Relaxed structures from a DFT study of C at the asymmetric 52.2° grain boundary (3 -4 0)/(2 -11 10) (Σ75) in CsCl-type RuAl

They can include metastable forms and reference structures, such as a clean host or a free molecule. Learned potentials proposed many of the starting structures, and made any amorphous part.

A form of the boundary (Al155C12Ru155), relaxed in r2SCAN:
322
Lattice="8.9491 0 0.0025 -2.983 14.9152 -0.0079 2.3292 -1.061 32.0098" pbc="T T T"
Ru 4.483 7.441 -0.001
Ru -1.492 7.458 0
Ru 1.492 7.459 0
Al 0.001 5.367 0.272
Al 2.984 5.365 0.262
Al 5.971 5.365 0.266
Ru 1.488 3.277 0.58
Ru 4.475 3.283 0.593
Ru 7.462 3.281 0.584
Al -0.013 1.188 0.892
Al 2.986 1.195 0.899
Al 5.968 1.197 0.89
Ru -1.492 14.019 1.203
Ru 1.492 14.025 1.194
Ru 4.461 14.017 1.193
Al 0.012 11.93 1.488
Al 2.966 11.93 1.498
Al 5.962 11.937 1.51
Ru -1.486 9.85 1.82
Ru 1.494 9.843 1.821
Ru 4.476 9.849 1.821
Al 0.006 7.753 2.093
Al 3.001 7.758 2.099
Al 5.974 7.759 2.098
Ru 1.511 5.662 2.348
Ru 4.484 5.662 2.346
Ru 7.46 5.66 2.36
Al 0.002 3.574 2.671
Al 2.972 3.57 2.671
Al 5.97 3.581 2.683
Ru 1.477 1.482 2.97
Ru 4.479 1.495 2.98
Ru 7.432 1.495 3
Al 0.013 14.328 3.289
Al 2.961 14.323 3.3
Al 5.928 14.336 3.266
Ru -1.468 12.23 3.569
Ru 1.478 12.233 3.601
Ru 4.436 12.23 3.579
Al 0.009 10.157 3.948
Al 2.982 10.151 3.942
Al 5.979 10.157 3.911
Ru 1.513 8.068 4.17
Ru 4.502 8.066 4.203
Ru 7.482 8.082 4.183
Al 0.028 5.95 4.381
Al 3.029 5.958 4.415
Al 5.971 5.956 4.421
Ru 7.468 3.847 4.784
Ru 1.48 3.859 4.767
Ru 4.458 3.869 4.755
Al 2.97 1.81 5.038
Al -0.02 1.793 5.071
Al 5.919 1.826 5.125
Ru -1.51 14.667 5.338
Al 5.964 12.69 5.436
Ru 1.464 14.656 5.433
Ru 4.397 14.682 5.441
Al 0.016 12.533 5.673
Al 2.898 12.529 5.661
Ru 1.499 10.435 6.088
Ru 4.542 10.435 6.058
Ru -1.516 10.452 6.124
Al 6.033 8.319 6.291
Al 0.064 8.367 6.273
Al 3.045 8.357 6.272
Ru 1.552 6.262 6.464
Ru 7.546 6.257 6.451
Ru 4.533 6.236 6.579
Al 5.959 4.251 6.707
Al 0.013 4.204 6.811
Al 2.941 4.197 6.804
C 5.976 11.532 7.061
Al 8.923 -0.078 7.341
Al 2.873 0.039 7.343
Ru 1.42 2.147 7.275
Ru 4.362 2.208 7.31
Al 5.831 0.031 7.507
Ru 7.321 2.235 7.612
Ru 4.43 12.774 7.642
Ru -1.508 12.826 7.755
Ru 1.388 12.73 8.077
Al 0.023 10.609 8.204
Al 3.005 10.709 8.155
Al 0.151 6.411 8.412
Al 3.023 6.364 8.45
C 5.678 3.129 8.512
Al 6.203 6.355 8.456
Ru 1.665 8.536 8.474
Ru 7.664 8.467 8.497
C 9.006 1.63 8.575
Ru 4.615 8.463 8.572
Ru 5.912 10.598 8.691
Ru 4.488 4.443 9.51
Ru 1.279 0.404 9.582
Al 3.771 -0.29 9.732
C 3.136 9.084 9.661
Al 5.769 13.205 9.651
Ru 3.239 13.77 9.704
Ru 5.349 1.665 9.829
Al 2.806 2.466 9.763
C 7.474 10.267 9.802
C 2.192 11.977 9.844
Ru 0.242 3.105 9.874
Al 7.695 0.948 10.043
Al 6.82 3.806 10.271
Al 1.532 5.249 10.509
Ru 7.915 6.045 10.482
Ru 3.023 7.346 10.7
Al 5.425 6.644 10.839
Al 0.529 8.002 10.801
Ru 6.99 8.682 10.958
Ru 2.145 10.165 10.954
Al 4.633 9.441 11.147
Ru 6.25 11.406 11.277
Al -0.278 10.772 11.357
Ru 1.226 12.802 11.398
Al 3.796 12.165 11.521
Al -1.231 13.607 11.664
Ru 3.221 0.777 11.836
Ru 5.258 14.248 11.788
Al 5.704 0.053 11.919
Al 0.743 1.477 11.982
Ru 7.199 2.154 12.134
Al 4.705 2.827 12.128
Ru 2.226 3.535 12.137
Al 8.65 4.25 12.373
Ru 6.111 4.898 12.48
Al 3.614 5.631 12.664
Ru 1.135 6.345 12.708
Al 7.582 7.01 12.881
Ru 5.082 7.733 12.989
Al 2.617 8.419 13.066
Ru 0.156 9.092 13.09
Al 6.635 9.802 13.301
Ru 4.142 10.509 13.331
Al 1.666 11.193 13.447
Ru -0.795 11.914 13.513
Al 5.686 12.57 13.659
Ru 3.168 13.273 13.735
Al 0.699 14.005 13.795
Ru 1.209 -0.215 13.926
Al 7.658 0.448 14.037
Ru 5.169 1.168 14.109
Al 2.684 1.866 14.148
Ru 9.151 2.548 14.27
Al 6.653 3.246 14.408
Ru 4.156 3.92 14.45
Al 1.68 4.616 14.534
Ru 8.132 5.315 14.698
Al 5.643 5.997 14.795
Ru 3.142 6.727 14.937
Al 0.648 7.426 15.016
Ru 7.119 8.118 15.154
Al 4.626 8.839 15.263
Ru 2.146 9.512 15.313
Al -0.335 10.208 15.42
Ru 6.131 10.901 15.552
Al 3.646 11.586 15.629
Ru 1.158 12.294 15.714
Al -1.315 12.978 15.809
Ru 5.144 13.672 15.923
Al 2.661 14.377 15.996
Ru 3.161 0.167 16.085
Al 9.619 0.861 16.2
Ru 7.146 1.545 16.295
Al 4.659 2.253 16.38
Ru 2.174 2.938 16.457
Al 8.64 3.631 16.589
Ru 6.159 4.327 16.696
Al 3.678 5 16.746
Ru 1.186 5.721 16.855
Al 7.656 6.413 16.993
Ru 5.163 7.112 17.072
Al 2.661 7.842 17.213
Ru 0.172 8.524 17.311
Al 6.625 9.223 17.475
Ru 4.148 9.919 17.558
Al 1.651 10.593 17.601
Ru -0.847 11.291 17.738
Al 5.62 11.973 17.861
Ru 3.135 12.671 17.899
Al 0.647 13.391 17.971
Ru 7.095 14.054 18.083
Al 7.605 -0.167 18.213
Ru 5.136 0.566 18.274
Al 2.619 1.269 18.35
Ru 9.1 1.925 18.495
Al 6.639 2.646 18.562
Ru 4.162 3.33 18.678
Al 1.67 4.036 18.708
Ru 8.149 4.747 18.919
Al 5.687 5.42 18.942
Ru 3.223 6.106 19.019
Al 0.722 6.829 19.128
Ru 7.169 7.494 19.301
Al 4.69 8.208 19.344
Ru 2.193 8.941 19.529
Al -0.346 9.589 19.636
Ru 6.078 10.304 19.871
Al 3.6 11.012 19.881
Ru 1.106 11.685 19.875
Al 7.561 12.362 20.027
Al 2.6 13.786 20.09
Ru 3.047 -0.409 20.22
Ru 5.084 13.062 20.173
Al 9.535 0.232 20.344
Al 4.508 1.674 20.488
Ru 7.078 1.037 20.61
Ru 2.055 2.433 20.732
Al 8.583 3.067 20.652
Al 3.671 4.398 20.862
Ru 6.16 3.674 21.055
Ru 1.314 5.157 21.051
Al 7.776 5.837 21.207
Al 2.879 7.195 21.169
Ru 5.281 6.493 21.309
Ru 0.389 7.794 21.527
Al 6.773 8.59 21.5
Al 1.484 10.033 21.738
Al 0.61 12.891 21.965
Ru 8.062 10.734 22.135
C 6.112 1.862 22.165
C 0.831 3.572 22.207
Al 5.499 11.373 22.246
Ru 2.956 12.174 22.179
Ru 5.066 0.069 22.305
C 5.168 4.755 22.347
Al 4.533 14.129 22.277
Al 2.536 0.634 22.358
Ru 7.025 13.435 22.427
Ru 3.816 9.396 22.499
Ru 2.392 3.241 23.318
Ru 3.689 5.376 23.436
C -0.702 12.209 23.433
Ru 6.639 5.303 23.535
Ru 0.64 5.372 23.511
C 2.627 10.71 23.497
Al 8.153 7.428 23.597
Al 2.101 7.484 23.552
Al 5.281 7.475 23.559
Al 8.282 3.23 23.804
Ru 6.917 1.109 23.932
Al 5.299 3.13 23.854
Ru 9.813 1.013 24.253
Ru 3.874 1.065 24.367
Ru 0.984 11.604 24.397
Al 2.474 13.808 24.501
Ru 3.942 11.631 24.699
Ru 6.884 11.692 24.733
Al 5.431 13.8 24.666
Al -0.619 13.917 24.668
C 2.328 2.307 24.947
Al 5.364 9.642 25.204
Al 8.291 9.635 25.198
Al 2.345 9.588 25.302
Ru 3.772 7.603 25.429
Ru 6.753 7.577 25.545
Ru 0.759 7.582 25.558
Al 2.271 5.52 25.717
Al 5.259 5.482 25.736
Al 8.241 5.472 25.736
Ru 6.805 3.404 25.921
Ru 9.82 3.387 25.885
Ru 3.763 3.404 25.951
Al 5.406 1.31 26.348
Al 8.288 1.306 26.336
Ru 3.907 -0.843 26.568
Ru 6.841 -0.817 26.576
Al 2.34 1.149 26.572
Ru 9.814 -0.828 26.671
Al -0.625 12.046 26.935
Al 2.385 12.013 26.884
Al 5.335 12.029 26.971
Ru 0.836 9.992 27.225
Ru 6.825 9.98 27.241
Ru 3.846 9.97 27.254
Al 2.333 7.883 27.588
Al 5.275 7.881 27.594
Al 8.277 7.889 27.627
Ru 0.822 5.757 27.826
Ru 3.802 5.773 27.806
Ru 6.791 5.771 27.839
Al 2.325 3.682 28.098
Al 5.323 3.688 28.067
Al 8.295 3.682 28.061
Ru 3.868 1.609 28.43
Ru 6.826 1.606 28.408
Ru 9.772 1.609 28.439
Al 2.376 -0.497 28.742
Al 5.344 -0.484 28.708
Al 8.291 -0.489 28.719
Ru 0.872 12.344 29.008
Ru 3.825 12.344 29.029
Ru 6.828 12.357 29.039
Al 2.335 10.258 29.326
Al 5.332 10.269 29.338
Al 8.302 10.265 29.337
Ru 0.844 8.179 29.649
Ru 3.821 8.177 29.662
Ru 6.793 8.177 29.66
Al 2.33 6.08 29.91
Al 5.304 6.081 29.909
Al 8.299 6.086 29.916
Ru 3.829 3.99 30.187
Ru 6.81 3.996 30.188
Ru 9.79 3.989 30.189
Al 2.342 1.902 30.499
Al 5.338 1.909 30.511
Al 8.292 1.909 30.521
Ru 3.843 -0.178 30.816
Ru 6.812 -0.186 30.814
Ru 9.796 -0.18 30.806
Al 2.337 12.642 31.118
Al 5.319 12.644 31.11
Al 8.318 12.651 31.117
Ru 0.842 10.558 31.425
Ru 3.829 10.556 31.416
Ru 6.816 10.562 31.429
Al 2.333 8.474 31.743
Al 5.32 8.474 31.746
Al 8.303 8.472 31.737

A form of the boundary (Al155C12Ru155), relaxed in r2SCAN:
322
Lattice="8.9491 0 0.0025 -2.983 14.9152 -0.0034 2.3851 -0.5996 32.149" pbc="T T T"
Ru -1.492 7.458 0
Ru 1.5 7.454 -0.003
Ru 4.475 7.456 0.002
Al 0.002 5.364 0.266
Al 2.985 5.362 0.26
Al 5.973 5.361 0.266
Ru 1.491 3.273 0.568
Ru 4.475 3.276 0.579
Ru 7.464 3.275 0.571
Al -0.007 1.186 0.89
Al 2.985 1.191 0.899
Al 5.968 1.193 0.888
Ru -1.494 14.02 1.208
Ru 1.494 14.022 1.2
Ru 4.464 14.018 1.2
Al 0.008 11.936 1.506
Al 2.97 11.933 1.516
Al 5.958 11.939 1.523
Ru 1.489 9.847 1.822
Ru -1.49 9.854 1.823
Ru 4.473 9.852 1.826
Al 0.003 7.753 2.081
Al 2.99 7.758 2.087
Al 5.973 7.759 2.09
Ru 1.504 5.661 2.344
Ru 4.481 5.661 2.343
Ru 7.465 5.661 2.355
Al 0.004 3.57 2.649
Al 2.981 3.567 2.656
Al 5.97 3.574 2.659
Ru 1.477 1.484 2.983
Ru 4.482 1.487 2.981
Ru 7.445 1.484 2.997
Al 0.011 14.323 3.296
Al 2.97 14.317 3.312
Al 5.93 14.321 3.289
Ru -1.483 12.234 3.589
Ru 1.48 12.229 3.613
Ru 4.447 12.23 3.608
Al -0.004 10.166 3.947
Al 2.975 10.159 3.946
Al 5.968 10.161 3.928
Ru 1.497 8.069 4.156
Ru 4.485 8.074 4.169
Ru 7.48 8.08 4.163
Al 0.026 5.956 4.412
Al 3.005 5.961 4.408
Al 5.983 5.957 4.408
Ru 7.471 3.849 4.736
Ru 1.486 3.858 4.735
Ru 4.47 3.876 4.737
Al 2.986 1.801 5.052
Al 5.949 1.8 5.113
Al 8.921 1.798 5.108
Ru -1.514 14.665 5.342
Ru 1.474 14.628 5.427
Ru 4.422 14.643 5.444
Al 5.99 12.631 5.55
Al -0.008 12.542 5.687
Al 2.916 12.528 5.707
Ru 4.513 10.442 6.086
Ru -1.549 10.469 6.133
Ru 1.457 10.459 6.085
Al 6.027 8.319 6.215
Al 0.048 8.352 6.243
Al 2.978 8.373 6.218
Ru 7.502 6.22 6.479
Ru 1.563 6.256 6.508
Ru 4.533 6.276 6.516
Al 5.968 4.173 6.706
Al 0.017 4.207 6.765
Al 2.981 4.206 6.759
Al 2.872 0.076 7.339
Ru 1.45 2.191 7.263
Ru 4.408 2.208 7.256
C 5.94 11.378 7.264
Al 8.932 -0.028 7.381
Ru 7.472 2.178 7.441
Al 5.875 0.089 7.493
Ru 4.507 12.742 7.71
Ru -1.463 12.866 7.786
Al 2.913 10.774 8.114
Ru 1.373 12.811 8.141
Al -0.032 10.588 8.188
Ru 7.572 8.363 8.418
Ru 4.568 8.607 8.421
Al 6.103 6.261 8.506
Al 0.138 6.353 8.452
Al 3.113 6.423 8.484
Ru 1.63 8.579 8.501
C 9.04 1.801 8.599
C 4.442 3.408 8.746
Ru 6.345 10.8 9.109
Ru 1.308 0.579 9.619
C 6.08 8.858 9.567
C 3.155 9.274 9.625
Al 3.836 -0.038 9.742
Al 5.819 13.391 9.706
Ru 3.26 13.983 9.726
Ru 5.298 2.011 9.874
Ru 0.227 3.318 9.891
C 2.26 12.179 9.859
Al 7.656 1.204 10.028
Al 2.724 2.67 9.976
Ru 4.284 4.76 10.134
Al 6.768 4.043 10.368
Al 1.62 5.442 10.589
Ru 7.967 6.21 10.576
Ru 3.108 7.573 10.715
Al 0.566 8.204 10.849
Ru 2.166 10.359 10.939
Al 5.567 6.922 10.962
Ru 7.134 8.966 11.151
Al 4.673 9.646 11.19
Al -0.352 10.998 11.326
Ru 1.215 13.001 11.39
Ru 6.179 11.695 11.488
Al 3.754 12.405 11.585
Al -1.237 13.833 11.718
Ru 5.242 14.498 11.82
Al 5.699 0.291 11.931
Ru 3.226 0.981 11.903
Al 0.737 1.699 12.029
Ru 7.198 2.382 12.188
Al 4.706 3.059 12.237
Ru 2.223 3.753 12.267
Al 8.674 4.465 12.45
Ru 6.146 5.134 12.611
Al 3.657 5.856 12.716
Ru 1.176 6.574 12.766
Al 7.644 7.233 12.972
Ru 5.126 7.98 13.078
Al 2.66 8.649 13.095
Ru 0.231 9.348 13.174
Al 6.67 10.05 13.421
Ru 4.158 10.743 13.391
Al 1.688 11.436 13.471
Ru -0.776 12.144 13.565
Al 5.679 12.849 13.767
Ru 3.175 13.519 13.786
Al 0.713 14.22 13.836
Ru 1.226 0.023 13.98
Al 7.675 0.687 14.098
Ru 5.188 1.386 14.166
Al 2.708 2.088 14.218
Ru 9.17 2.776 14.345
Al 6.679 3.459 14.49
Ru 4.183 4.152 14.539
Al 1.704 4.852 14.614
Ru 8.165 5.545 14.784
Al 5.672 6.236 14.891
Ru 3.175 6.963 14.984
Al 0.687 7.664 15.075
Ru 7.153 8.347 15.23
Al 4.663 9.074 15.335
Ru 2.188 9.76 15.377
Al -0.305 10.451 15.482
Ru 6.157 11.149 15.63
Al 3.675 11.841 15.694
Ru 1.189 12.531 15.765
Al -1.29 13.22 15.871
Ru 5.166 13.927 16.007
Ru 3.194 0.383 16.141
Al 2.689 14.613 16.071
Al 9.65 1.09 16.277
Ru 7.172 1.779 16.383
Al 4.685 2.469 16.454
Ru 2.204 3.161 16.518
Al 8.666 3.859 16.667
Ru 6.172 4.55 16.772
Al 3.697 5.236 16.813
Ru 1.207 5.963 16.918
Al 7.673 6.646 17.073
Ru 5.185 7.347 17.164
Al 2.688 8.074 17.258
Ru 0.195 8.765 17.365
Al 6.656 9.458 17.535
Ru 4.177 10.158 17.609
Al 1.681 10.851 17.658
Ru -0.81 11.534 17.804
Al 5.653 12.222 17.93
Ru 3.172 12.924 17.982
Al 0.685 13.623 18.051
Ru 7.134 14.287 18.168
Al 7.647 0.09 18.313
Ru 5.185 0.791 18.362
Al 2.681 1.461 18.382
Ru 9.136 2.166 18.583
Al 6.672 2.874 18.677
Al 1.69 4.26 18.728
Ru 4.202 3.567 18.757
Ru 8.129 4.962 18.974
Al 5.7 5.661 19.053
Ru 3.234 6.33 19.07
Al 0.716 7.077 19.177
Ru 7.184 7.736 19.382
Al 4.703 8.454 19.432
Ru 2.214 9.176 19.538
Al -0.314 9.845 19.698
Ru 6.138 10.557 19.881
Al 3.654 11.251 19.912
Ru 1.162 11.928 19.96
Al 7.623 12.611 20.12
Ru 5.134 13.329 20.245
Al 2.661 14.019 20.217
Ru 3.118 -0.188 20.328
Al 9.597 0.477 20.43
Al 4.606 1.905 20.563
Ru 2.181 2.615 20.66
Ru 7.145 1.309 20.758
Al 8.712 3.312 20.823
Al 3.687 4.664 20.959
Ru 1.226 5.344 20.998
Ru 6.195 3.951 21.209
Al 2.794 7.388 21.186
Al 7.794 6.106 21.299
Ru 5.252 6.737 21.433
Ru 0.393 8.1 21.572
Al 6.74 8.868 21.559
Al 1.592 10.267 21.781
Ru 4.077 9.55 22.014
Al 0.704 13.106 22.12
Al 5.636 11.64 22.173
C 6.1 2.131 22.289
Ru 8.133 10.992 22.257
Ru 3.062 12.299 22.275
Ru 5.1 0.327 22.422
Al 2.541 0.919 22.442
Al 4.524 14.348 22.406
C 5.205 5.036 22.523
Ru 7.052 13.731 22.529
C 2.28 5.452 22.582
Ru 2.015 3.51 23.039
C 3.919 10.902 23.403
C -0.68 12.509 23.549
Ru 6.73 5.731 23.647
Al 2.258 8.049 23.642
Ru 3.792 5.703 23.727
Ru 0.788 5.947 23.731
Al 5.247 7.887 23.664
Al 8.223 7.957 23.696
Ru 6.987 1.499 24.007
Al 5.447 3.536 24.034
Al 8.393 3.722 23.96
Ru 9.823 1.444 24.362
Ru 3.853 1.568 24.438
Ru 0.888 12.132 24.707
Al 2.485 14.221 24.655
Al 5.488 14.234 24.809
Al -0.571 14.338 24.767
C 2.42 2.932 24.885
Ru 3.952 12.102 24.892
Ru 6.91 12.119 24.885
Al 2.392 10.137 25.442
Al 5.379 10.104 25.389
Al 8.343 10.103 25.383
Ru 3.827 8.034 25.632
Ru 6.797 8.054 25.64
Ru 0.858 8.09 25.67
Al 5.382 5.937 25.93
Al 2.333 5.991 25.933
Al 8.312 5.958 25.905
Ru 9.909 3.841 26.015
Ru 3.847 3.868 26.063
Ru 6.903 3.851 26.063
Al 5.444 1.782 26.441
Al 8.368 1.768 26.461
Al 2.37 1.679 26.599
Ru 3.938 -0.333 26.704
Ru 6.887 -0.318 26.721
Ru 9.874 -0.355 26.806
Al -0.561 12.512 27.04
Al 2.411 12.51 27.035
Al 5.374 12.509 27.096
Ru 3.89 10.434 27.411
Ru 0.889 10.461 27.412
Ru 6.874 10.452 27.413
Al 5.355 8.349 27.74
Al 2.377 8.353 27.74
Al 8.334 8.354 27.737
Ru 0.88 6.23 27.985
Ru 3.875 6.236 27.979
Ru 6.863 6.241 27.992
Al 2.392 4.149 28.22
Al 8.364 4.144 28.202
Al 5.385 4.151 28.202
Ru 3.914 2.08 28.541
Ru 6.88 2.081 28.535
Ru 9.843 2.076 28.559
Al 5.39 -0.007 28.836
Al 2.43 -0.011 28.859
Al 8.349 -0.013 28.853
Ru 0.915 12.826 29.151
Ru 3.878 12.823 29.168
Ru 6.883 12.826 29.165
Al 2.39 10.736 29.489
Al 5.379 10.743 29.493
Al 8.356 10.74 29.499
Ru 0.895 8.649 29.794
Ru 3.879 8.649 29.806
Ru 6.856 8.649 29.804
Al 2.387 6.551 30.058
Al 5.37 6.552 30.061
Al 8.357 6.557 30.067
Ru 3.887 4.458 30.322
Ru 6.872 4.463 30.326
Ru 9.85 4.456 30.325
Al 2.402 2.371 30.626
Al 5.39 2.377 30.632
Al 8.353 2.374 30.642
Ru 3.896 0.292 30.948
Ru 6.867 0.288 30.948
Ru 9.854 0.29 30.941
Al 5.375 13.119 31.249
Al 2.392 13.117 31.26
Al 8.367 13.124 31.258
Ru 0.896 11.035 31.577
Ru 3.885 11.034 31.569
Ru 6.869 11.037 31.58
Al 2.387 8.949 31.882
Al 5.375 8.948 31.888
Al 8.359 8.946 31.882
